Relaxed structures from a DFT study of an O vacancy in a stack of orthorhombic Hf0.5Zr0.5O2 between W(001) electrodes

They can include metastable forms and reference structures, such as a clean host or a free molecule. Learned potentials proposed many of the starting structures, and made any amorphous part.

A periodic cell (Hf30O119W78Zr30, net moment 1 μB), relaxed in r2SCAN:
257
Lattice="11.3919 0 0 0.3881 11.6729 0 0.2704 -0.4301 26.0584" pbc="T T T"
W 10.201 6.912 0.035
W 10.859 2.375 0.081
W 3.936 3.282 0.104
W 8.28 4.192 0.059
W 9.476 11.419 0.05
W 8.673 1.974 1.43
W 10.543 4.67 1.434
W 9.802 9.133 1.443
W 2.797 10.007 1.438
W 7.238 10.926 1.428
W 11.264 0.159 1.458
W 4.232 1.08 1.535
W 1.7 2.872 1.47
W 6.134 3.762 1.461
W 3.586 5.515 1.515
W 7.98 6.47 1.46
W 0.987 7.371 1.471
W 5.424 8.285 1.509
W 2.071 0.607 3.104
W 6.476 1.52 3.064
W 10.893 2.423 3.093
W 3.903 3.312 3.138
W 8.332 4.22 3.109
W 1.329 5.093 3.068
W 5.777 6.012 3.084
W 10.169 6.905 3.1
W 3.197 7.779 3.07
W 7.61 8.693 3.091
W 0.632 9.579 3.103
W 5.015 10.475 3.062
W 9.457 11.376 3.079
W 7.241 10.95 4.53
W 11.283 0.162 4.604
W 4.277 1.058 4.61
W 8.693 1.978 4.587
W 1.718 2.858 4.608
W 6.12 3.769 4.602
W 10.506 4.669 4.615
W 3.539 5.546 4.648
W 7.966 6.47 4.646
W 0.984 7.336 4.63
W 9.834 9.134 4.643
W 2.832 10.033 4.604
W 5.398 8.233 4.65
W 6.519 1.572 6.214
W 10.897 2.419 6.191
W 1.285 5.033 6.214
W 5.749 5.947 6.206
W 3.164 7.782 6.215
W 7.634 8.783 6.227
W 0.676 9.602 6.239
W 5.023 10.437 6.199
W 9.458 11.368 6.17
W 2.077 0.59 6.284
W 3.91 3.326 6.276
W 8.262 4.225 6.271
W 10.155 6.877 6.29
W 7.248 11.035 7.476
W 4.338 1.057 7.597
W 11.127 0.126 7.684
W 8.937 1.973 7.687
W 1.698 2.848 7.677
W 6.035 3.787 7.745
W 10.359 4.607 7.734
W 0.977 7.303 7.703
W 2.923 9.977 7.708
W 3.429 5.581 7.83
W 7.905 6.823 7.787
W 5.394 7.877 7.821
W 10.144 9.094 7.918
O 9.885 0.975 9.324
O 1.922 6.149 9.279
O 4.416 6.869 9.299
O 7.311 11.141 9.366
O 4.416 0.94 9.6
O 0.862 2.413 9.631
O 6.019 3.39 9.747
O 10.968 4.753 9.734
O 3.15 10.313 9.674
Hf 2.367 0.718 9.75
O 9.686 9.673 9.824
Hf 7.707 9.186 9.981
Hf 9.128 5.939 10.133
Hf 6.377 1.326 10.239
Hf 1.715 4.248 10.298
Hf 5.463 5.291 10.348
Hf 10.209 2.807 10.366
Hf 4.281 8.785 10.4
Hf 11.024 11.111 10.544
Hf 0.939 7.482 10.568
O 6.009 9.423 11.11
O 3.569 4.664 11.231
O 7.337 5.787 11.225
O 8.045 2.208 11.267
O 1.135 -0.07 11.371
O 2.617 2.182 11.411
O 10.494 6.928 11.364
O 11.806 9.263 11.415
O 9.394 4.374 11.576
O 2.663 8.101 11.595
O 7.463 11.478 11.632
O 4.984 6.971 11.701
O 10.432 1.3 11.829
O 0.412 3.527 11.922
O 1.382 5.88 11.88
O 8.234 8.33 11.918
O 5.27 1.4 12.07
O 3.916 10.426 12.125
O 5.726 4.258 12.343
O 9.93 10.671 12.28
Zr 8.503 0.701 12.748
Zr 0.979 1.667 12.69
Zr 4.144 2.951 12.666
Zr 10.091 8.708 12.738
Zr 2.079 9.957 12.729
Zr 5.798 10.948 12.731
Zr 7.703 4.067 12.761
Zr 10.956 5.233 12.838
Zr 3.333 6.292 12.755
Zr 6.736 7.198 12.904
O 5.951 9.189 13.92
O 1.056 -0.068 13.952
O 2.636 2.085 13.99
O 7.904 2.326 13.997
O 3.371 4.59 13.97
O 10.387 6.954 13.958
O 0.534 9.089 14.006
O 9.463 4.379 14.092
O 7.475 11.437 14.102
O 5.019 6.658 14.161
O 2.567 7.31 14.409
O 11.562 2.599 14.495
O 4.638 0.232 14.577
O 9.736 0.605 14.58
O 5.279 2.956 14.626
O 0.757 5.248 14.577
O 9.487 9.521 14.614
O 3.179 9.879 14.624
O 7.675 7.571 14.736
Hf 11.181 10.682 15.245
Hf 2.744 0.219 15.301
Hf 6.311 1.335 15.311
Hf 9.659 2.564 15.303
Hf 1.847 3.635 15.285
Hf 5.081 4.882 15.343
Hf 8.75 5.983 15.29
Hf 0.673 7.289 15.287
Hf 4.293 8.331 15.308
Hf 7.561 9.611 15.296
O 0.916 -0.252 16.531
O 2.475 1.915 16.535
O 3.381 4.422 16.527
O 10.303 6.766 16.46
O 5.78 9.116 16.536
O 7.852 2.105 16.558
O 9.398 4.265 16.58
O 11.831 8.937 16.614
O 7.314 11.271 16.579
O 4.905 6.601 16.661
O 10.059 10.7 16.988
O 5.19 1.358 17.086
O 10.304 1.675 17.066
O 0.732 3.664 17.055
O 5.804 4.013 17.137
O 7.638 6.013 17.099
O 1.35 6.341 17.059
O 3.131 8.355 17.053
O 8.201 8.704 17.113
O 3.724 11.009 17.113
Zr 8.611 0.534 17.809
Zr 0.801 1.594 17.84
Zr 7.7 3.983 17.848
Zr 10.998 5.202 17.753
Zr 10.075 8.71 17.822
Zr 5.621 11.011 17.837
Zr 4.104 2.876 17.884
Zr 3.196 6.366 17.902
Zr 6.532 7.565 17.853
Zr 2.035 9.883 17.878
O 10.404 6.973 18.961
O 7.045 -0.163 19.085
O 1.137 -0.047 19.124
O 2.563 2.179 19.104
O 9.525 4.457 19.126
O 3.528 4.665 19.096
O 5.923 9.345 19.118
O 7.966 2.317 19.164
O 5.076 6.876 19.269
O 0.561 9.164 19.337
O 9.775 0.608 19.506
O 0.845 5.272 19.541
O 9.465 9.779 19.471
O 4.658 0.327 19.612
O 11.513 2.61 19.578
O 7.819 7.667 19.581
O 3.327 9.848 19.614
O 5.253 2.909 19.714
O 7.063 4.967 19.663
O 2.639 7.317 19.671
Hf 0.652 7.231 20.236
Hf 7.596 9.678 20.235
Hf 1.783 3.648 20.345
Hf 8.829 6.083 20.311
Hf 2.812 0.072 20.428
Hf 6.438 1.341 20.415
Hf 9.64 2.566 20.394
Hf 5.143 5.017 20.362
Hf 11.132 10.763 20.55
Hf 4.353 8.379 20.603
O 10.4 6.7 21.432
O 2.531 1.834 21.634
O 3.272 4.459 21.647
O 7.558 11.194 21.59
O 9.461 4.32 21.73
O 6.186 8.94 21.721
O 1.477 11.221 21.693
O 7.937 2.209 21.77
O 10.3 1.04 21.871
O 4.858 6.532 21.886
O 10.474 9.552 21.933
O 0.575 3.44 22.035
O 5.786 3.926 22.028
O 7.681 6.263 22.026
O 1.307 6.471 22.006
O 5.271 1.199 22.114
O 4.109 10.806 22.093
O 3.122 8.299 22.276
Zr 4.162 2.793 22.522
Zr 0.783 1.358 22.75
Zr 7.607 4.304 22.723
Zr 11.179 5.317 22.773
Zr 3.057 6.308 23.017
Zr 6.031 10.964 22.968
Zr 6.419 7.418 23.334
Zr 8.883 1.221 23.495
Zr 2.863 9.904 23.606
Zr 10.216 8.924 23.903
O 6.954 0.641 24.036
O 1.522 5.052 24.001
O 8.055 8.463 23.981
O 0.945 9.214 24.033
O 1.931 0.304 24.108
O 6.597 5.436 24.14
O 10.367 6.633 24.109
O 5.192 9.383 24.11
O 9.766 10.994 24.098
O 10.848 1.888 24.21
O 8.489 3.245 24.213
O 3.828 3.244 24.331
W 6.478 0.777 25.927
W 1.757 5.013 25.905
W 5.16 10.19 25.932
W 2.43 0.09 26.038
W 5.995 5.808 25.963
W 3.636 7.1 25.987
W 7.83 8.242 26.034
W 0.918 9.174 26.045

A periodic cell (Hf30O119W78Zr30), relaxed in r2SCAN:
257
Lattice="11.3919 0 0 0.3881 11.6729 0 0.2704 -0.4301 26.0584" pbc="T T T"
W 10.188 6.89 0.042
W 10.866 2.369 0.083
W 3.983 3.267 0.09
W 8.303 4.183 0.064
W 9.471 11.399 0.056
W 8.682 1.966 1.435
W 10.556 4.658 1.433
W 9.805 9.121 1.45
W 2.804 10.004 1.435
W 7.242 10.923 1.439
W 11.265 0.148 1.458
W 1.714 2.86 1.467
W 6.149 3.753 1.472
W 3.597 5.506 1.517
W 7.98 6.46 1.463
W 0.987 7.359 1.473
W 5.43 8.277 1.503
W 4.232 1.066 1.559
W 2.077 0.608 3.107
W 6.483 1.507 3.065
W 10.906 2.414 3.096
W 3.921 3.309 3.145
W 8.341 4.204 3.111
W 1.351 5.084 3.07
W 5.784 6.004 3.099
W 10.171 6.893 3.099
W 3.207 7.773 3.067
W 7.613 8.686 3.098
W 0.627 9.574 3.103
W 5.02 10.47 3.062
W 9.456 11.362 3.087
W 11.283 0.165 4.604
W 4.286 1.062 4.628
W 8.699 1.956 4.589
W 1.737 2.857 4.622
W 6.134 3.759 4.628
W 10.533 4.658 4.601
W 7.959 6.454 4.646
W 0.985 7.331 4.63
W 5.408 8.233 4.642
W 2.828 10.034 4.596
W 7.244 10.929 4.558
W 3.564 5.545 4.658
W 9.826 9.117 4.657
W 6.524 1.551 6.21
W 10.911 2.418 6.208
W 8.319 4.191 6.249
W 1.317 5.043 6.213
W 3.169 7.786 6.198
W 0.675 9.604 6.23
W 5.006 10.466 6.186
W 9.45 11.35 6.181
W 2.082 0.601 6.287
W 3.936 3.34 6.3
W 5.77 5.943 6.276
W 10.162 6.849 6.261
W 7.635 8.728 6.283
W 7.206 10.994 7.499
W 4.334 1.103 7.636
W 11.149 0.13 7.664
W 8.901 1.945 7.693
W 1.739 2.848 7.684
W 10.425 4.626 7.713
W 0.905 7.336 7.734
W 5.375 8.175 7.733
W 2.914 9.993 7.707
W 6.217 3.733 7.766
W 3.425 5.664 7.8
W 7.92 6.538 7.801
W 10.162 9.021 7.916
O 4.393 6.989 9.192
O 9.891 0.986 9.314
O 1.972 6.159 9.324
O 7.357 11.181 9.384
O 4.442 0.953 9.666
O 0.955 2.451 9.676
O 11.051 4.784 9.71
O 3.096 10.323 9.681
Hf 2.387 0.719 9.796
O 6.105 3.622 9.849
Hf 5.97 5.767 9.797
O 9.666 9.64 9.797
Hf 7.669 9.175 9.872
Hf 6.374 1.452 10.155
Hf 9.213 5.93 10.15
Hf 10.333 2.823 10.267
Hf 1.801 4.302 10.323
Hf 4.296 8.831 10.322
Hf 10.986 11.091 10.486
Hf 0.952 7.492 10.584
O 6.049 9.3 11.248
O 7.982 2.258 11.338
O 1.065 -0.079 11.37
O 7.427 5.802 11.427
O 10.536 6.91 11.447
O 11.796 9.263 11.421
O 2.653 2.005 11.53
O 9.48 4.313 11.525
O 3.55 4.535 11.467
O 5.016 6.914 11.528
O 6.995 -0.1 11.629
O 2.705 8.13 11.597
O 10.392 1.36 11.811
O 8.295 8.346 11.792
O 0.518 3.574 11.926
O 1.398 5.915 11.921
O 5.375 1.654 12.122
O 3.92 10.543 12.078
O 9.894 10.688 12.248
Zr 7.642 3.923 12.523
Zr 0.926 1.662 12.672
Zr 3.391 6.276 12.676
Zr 6.561 7.6 12.666
Zr 10.094 8.711 12.717
Zr 2.079 9.982 12.688
Zr 5.758 11.091 12.73
Zr 8.482 0.697 12.754
Zr 4.067 2.963 12.801
Zr 10.981 5.199 12.862
O 5.89 4.497 13.294
O 5.971 9.285 13.887
O 1.036 -0.034 13.963
O 2.524 2.138 14.043
O 7.871 2.374 14.017
O 9.075 4.68 13.959
O 10.433 7.004 13.99
O 0.534 9.144 14.007
O 7.068 -0.198 14.118
O 3.288 4.661 14.06
O 4.982 6.808 14.08
O 11.41 2.752 14.412
O 2.538 7.305 14.394
O 7.656 7.42 14.421
O 4.593 0.255 14.542
O 9.715 0.612 14.57
O 0.665 5.259 14.639
O 9.451 9.516 14.58
O 3.171 9.895 14.569
O 5.019 2.835 14.841
Hf 11.164 10.69 15.241
Hf 2.703 0.227 15.302
Hf 9.605 2.561 15.315
Hf 1.797 3.663 15.321
Hf 4.996 4.883 15.276
Hf 0.723 7.328 15.284
Hf 4.226 8.34 15.305
Hf 7.548 9.616 15.278
Hf 6.26 1.349 15.355
Hf 8.871 6.159 15.37
O 0.892 -0.261 16.535
O 9.386 4.306 16.508
O 10.348 6.797 16.523
O 5.791 9.05 16.501
O 2.436 1.904 16.551
O 7.825 2.09 16.581
O 3.338 4.429 16.553
O 4.856 6.575 16.617
O 11.813 8.949 16.629
O 7.278 11.219 16.578
O 7.525 5.967 16.912
O 10.285 1.665 17.027
O 5.822 3.996 17.043
O 3.089 8.345 17.037
O 8.237 8.543 16.954
O 10.003 10.68 16.958
O 5.185 1.316 17.142
O 0.699 3.646 17.073
O 1.349 6.33 17.063
O 3.719 10.97 17.069
Zr 8.6 0.515 17.832
Zr 7.68 3.971 17.846
Zr 11.021 5.194 17.785
Zr 6.498 7.532 17.835
Zr 10.065 8.708 17.833
Zr 0.782 1.581 17.87
Zr 4.099 2.88 17.859
Zr 3.184 6.351 17.905
Zr 2.02 9.883 17.898
Zr 5.589 10.99 17.859
O 10.419 6.98 18.978
O 7.032 -0.155 19.095
O 1.183 -0.046 19.114
O 2.558 2.208 19.097
O 9.503 4.476 19.092
O 3.543 4.665 19.098
O 5.957 9.323 19.081
O 7.982 2.319 19.173
O 5.058 6.882 19.256
O 0.547 9.175 19.359
O 9.425 9.798 19.428
O 9.806 0.601 19.477
O 0.849 5.264 19.546
O 7.846 7.654 19.502
O 4.646 0.308 19.626
O 11.495 2.619 19.573
O 5.284 2.908 19.65
O 7.035 5.004 19.567
O 3.349 9.834 19.595
O 2.622 7.316 19.67
Hf 7.581 9.664 20.247
Hf 8.829 6.078 20.316
Hf 0.65 7.233 20.262
Hf 6.422 1.345 20.424
Hf 9.638 2.548 20.421
Hf 1.781 3.636 20.365
Hf 5.138 5.012 20.364
Hf 2.819 0.043 20.468
Hf 4.324 8.362 20.641
Hf 11.1 10.746 20.593
O 10.392 6.682 21.44
O 3.277 4.423 21.643
O 7.534 11.181 21.591
O 2.527 1.818 21.65
O 9.437 4.31 21.705
O 6.172 8.905 21.7
O 1.449 11.209 21.677
O 7.928 2.188 21.776
O 10.281 1.02 21.867
O 4.834 6.508 21.884
O 10.399 9.533 21.92
O 0.551 3.41 22.032
O 5.792 3.882 21.994
O 7.635 6.236 21.982
O 1.307 6.428 22.005
O 5.239 1.185 22.108
O 4.093 10.751 22.097
O 3.091 8.268 22.282
Zr 4.151 2.788 22.564
Zr 7.596 4.291 22.735
Zr 0.776 1.327 22.763
Zr 11.174 5.298 22.789
Zr 6.015 10.958 22.985
Zr 3.046 6.282 23.064
Zr 6.393 7.404 23.355
Zr 8.873 1.205 23.517
Zr 2.852 9.844 23.663
O 6.941 0.644 24.031
O 1.511 5.03 24.004
O 8.039 8.433 23.973
Zr 10.187 8.906 23.962
O 0.92 9.196 24.03
O 1.93 0.267 24.099
O 6.594 5.425 24.136
O 10.353 6.601 24.11
O 5.21 9.36 24.114
O 9.767 10.988 24.097
O 10.847 1.868 24.211
O 8.509 3.246 24.21
O 3.84 3.361 24.347
W 6.439 0.791 25.919
W 1.767 4.995 25.919
W 5.174 10.191 25.935
W 2.43 0.076 26.041
W 5.993 5.797 25.976
W 3.627 7.103 25.982
W 7.836 8.244 26.036
W 0.918 9.164 26.05

A periodic cell (Hf30O119W78Zr30), relaxed in HSE06:
257
Lattice="11.3919 0 0 0.3881 11.6729 0 0.2704 -0.4301 26.0584" pbc="T T T"
W 10.224 6.94 0.035
W 10.865 2.389 0.083
W 3.923 3.3 0.111
W 8.254 4.191 0.059
W 9.476 11.436 0.051
W 8.682 1.986 1.428
W 10.546 4.689 1.431
W 9.807 9.141 1.445
W 2.803 10.031 1.42
W 7.245 10.932 1.431
W 11.267 0.174 1.458
W 4.235 1.09 1.512
W 1.702 2.878 1.47
W 6.129 3.764 1.463
W 3.592 5.531 1.508
W 7.988 6.473 1.461
W 1 7.382 1.468
W 5.429 8.284 1.519
W 2.078 0.615 3.104
W 6.476 1.526 3.065
W 10.896 2.433 3.095
W 3.903 3.323 3.142
W 8.337 4.225 3.116
W 1.333 5.103 3.067
W 5.784 6.017 3.087
W 10.178 6.915 3.103
W 3.204 7.787 3.072
W 7.614 8.698 3.095
W 0.64 9.592 3.108
W 5.022 10.48 3.067
W 9.461 11.384 3.087
W 7.251 10.957 4.523
W 11.287 0.173 4.594
W 4.283 1.067 4.595
W 8.7 1.989 4.583
W 1.721 2.872 4.593
W 6.128 3.774 4.59
W 10.514 4.685 4.607
W 3.547 5.556 4.633
W 7.977 6.479 4.641
W 0.995 7.348 4.62
W 5.406 8.242 4.646
W 9.841 9.145 4.638
W 2.84 10.043 4.591
W 6.515 1.568 6.212
W 10.907 2.433 6.185
W 1.295 5.045 6.206
W 5.761 5.957 6.194
W 3.175 7.797 6.21
W 7.637 8.79 6.221
W 0.681 9.615 6.233
W 5.033 10.444 6.197
W 9.46 11.378 6.17
W 2.085 0.599 6.275
W 3.911 3.343 6.271
W 8.272 4.234 6.272
W 10.165 6.893 6.295
W 7.251 11.028 7.482
W 4.333 1.062 7.581
W 11.118 0.134 7.67
W 8.962 1.986 7.68
W 1.708 2.856 7.653
W 6.04 3.798 7.729
W 10.369 4.635 7.725
W 1.009 7.32 7.685
W 2.944 9.977 7.706
W 3.452 5.59 7.826
W 7.904 6.843 7.801
W 5.405 7.858 7.828
W 10.17 9.111 7.923
O 9.909 0.997 9.324
O 1.928 6.194 9.264
O 4.433 6.862 9.303
O 7.277 11.115 9.371
O 4.407 0.964 9.578
O 0.923 2.453 9.633
Hf 2.368 0.715 9.741
O 6.064 3.383 9.709
O 11 4.795 9.729
O 3.176 10.329 9.672
O 9.686 9.66 9.828
Hf 7.711 9.159 9.988
Hf 9.132 5.905 10.141
Hf 6.347 1.308 10.239
Hf 1.738 4.318 10.243
Hf 10.328 2.817 10.304
Hf 5.469 5.262 10.346
Hf 4.267 8.785 10.39
Hf 11.015 11.106 10.527
Hf 0.917 7.504 10.556
O 6.014 9.344 11.151
O 3.556 4.651 11.255
O 1.113 -0.081 11.372
O 7.929 2.198 11.378
O 7.38 5.781 11.363
O 10.487 6.906 11.378
O 11.791 9.258 11.445
O 2.624 2.102 11.454
O 9.415 4.314 11.547
O 2.655 8.108 11.59
O 7.446 11.459 11.645
O 4.964 6.92 11.715
O 10.416 1.332 11.816
O 0.466 3.545 11.904
O 1.384 5.906 11.869
O 8.246 8.328 11.937
O 5.219 1.346 12.059
O 3.917 10.399 12.125
O 5.742 4.125 12.235
O 9.925 10.678 12.27
Zr 0.97 1.659 12.681
Zr 4.128 2.922 12.664
Zr 7.703 3.96 12.67
Zr 10.086 8.712 12.748
Zr 2.076 9.961 12.729
Zr 5.785 10.95 12.735
Zr 8.491 0.676 12.767
Zr 10.994 5.202 12.834
Zr 3.305 6.289 12.756
Zr 6.673 7.269 12.893
O 1.064 -0.06 13.949
O 10.391 6.949 13.945
O 5.958 9.187 13.924
O 2.608 2.099 14.007
O 7.924 2.34 14.021
O 9.387 4.469 14.036
O 3.39 4.594 13.963
O 0.53 9.103 14.019
O 7.074 -0.224 14.114
O 5 6.683 14.171
O 11.527 2.644 14.448
O 2.555 7.311 14.406
O 0.762 5.253 14.547
O 4.63 0.238 14.567
O 9.737 0.608 14.575
O 5.295 2.967 14.597
O 9.485 9.533 14.604
O 3.173 9.88 14.609
O 7.715 7.564 14.65
Hf 2.739 0.216 15.308
Hf 6.296 1.343 15.328
Hf 9.664 2.562 15.31
Hf 1.843 3.631 15.288
Hf 5.066 4.891 15.34
Hf 8.777 6.01 15.323
Hf 0.672 7.297 15.289
Hf 4.267 8.337 15.329
Hf 7.562 9.608 15.303
Hf 11.177 10.685 15.259
O 0.918 -0.265 16.535
O 2.445 1.91 16.54
O 3.383 4.399 16.52
O 10.318 6.747 16.468
O 5.794 9.082 16.534
O 7.854 2.088 16.577
O 9.365 4.269 16.558
O 11.809 8.937 16.632
O 7.293 11.261 16.587
O 4.877 6.595 16.678
O 0.69 3.662 17.022
O 7.597 5.999 17.046
O 1.354 6.322 17.041
O 10.03 10.695 16.987
O 5.158 1.356 17.075
O 10.309 1.655 17.052
O 5.828 3.989 17.09
O 3.103 8.356 17.054
O 8.215 8.653 17.081
O 3.734 10.976 17.095
Zr 8.613 0.535 17.827
Zr 11.005 5.197 17.764
Zr 10.066 8.722 17.839
Zr 5.613 11.02 17.845
Zr 0.803 1.6 17.855
Zr 4.108 2.888 17.896
Zr 7.695 3.975 17.863
Zr 3.18 6.38 17.916
Zr 6.522 7.558 17.863
Zr 2.033 9.897 17.896
O 10.413 6.983 18.955
O 7.038 -0.147 19.085
O 1.202 -0.029 19.093
O 2.544 2.251 19.084
O 9.515 4.475 19.108
O 3.561 4.691 19.078
O 5.936 9.351 19.097
O 7.978 2.323 19.177
O 5.07 6.9 19.282
O 0.551 9.182 19.352
O 9.781 0.607 19.511
O 0.852 5.277 19.511
O 9.443 9.784 19.463
O 4.642 0.336 19.595
O 11.499 2.623 19.567
O 7.052 4.985 19.614
O 7.822 7.665 19.558
O 3.331 9.841 19.619
O 5.264 2.916 19.685
O 2.624 7.326 19.663
Hf 0.645 7.232 20.243
Hf 7.576 9.675 20.238
Hf 8.826 6.078 20.315
Hf 6.435 1.341 20.427
Hf 9.644 2.553 20.425
Hf 1.765 3.66 20.362
Hf 5.145 5.03 20.365
Hf 2.821 0.043 20.47
Hf 4.341 8.38 20.64
Hf 11.1 10.747 20.588
O 10.409 6.67 21.425
O 2.518 1.836 21.64
O 3.284 4.447 21.631
O 7.502 11.195 21.579
O 9.44 4.322 21.731
O 6.181 8.92 21.714
O 1.442 11.267 21.653
O 7.933 2.199 21.788
O 10.285 1.052 21.899
O 4.836 6.532 21.895
O 10.452 9.542 21.947
O 0.554 3.433 22.037
O 5.796 3.907 22.006
O 7.65 6.24 22.002
O 1.317 6.415 21.979
O 5.227 1.187 22.095
O 4.09 10.756 22.117
O 3.091 8.284 22.293
Zr 4.159 2.797 22.509
Zr 7.597 4.302 22.732
Zr 0.785 1.339 22.764
Zr 11.186 5.319 22.789
Zr 3.052 6.322 23.035
Zr 6.012 10.975 22.988
Zr 6.423 7.414 23.348
Zr 8.883 1.227 23.534
Zr 2.876 9.841 23.695
O 6.947 0.647 24.023
O 1.542 5.064 23.999
O 8.07 8.408 23.994
Zr 10.219 8.929 23.971
O 0.94 9.214 24.045
O 1.914 0.24 24.097
O 6.594 5.441 24.127
O 10.398 6.64 24.105
O 5.262 9.375 24.119
O 9.753 10.999 24.104
O 10.861 1.882 24.219
O 8.489 3.257 24.218
O 3.864 3.186 24.322
W 6.492 0.752 25.922
W 1.774 5.035 25.902
W 5.202 10.187 25.939
W 2.418 0.087 26.038
W 6.001 5.822 25.955
W 3.659 7.126 25.98
W 7.825 8.202 26.035
W 0.903 9.183 26.056
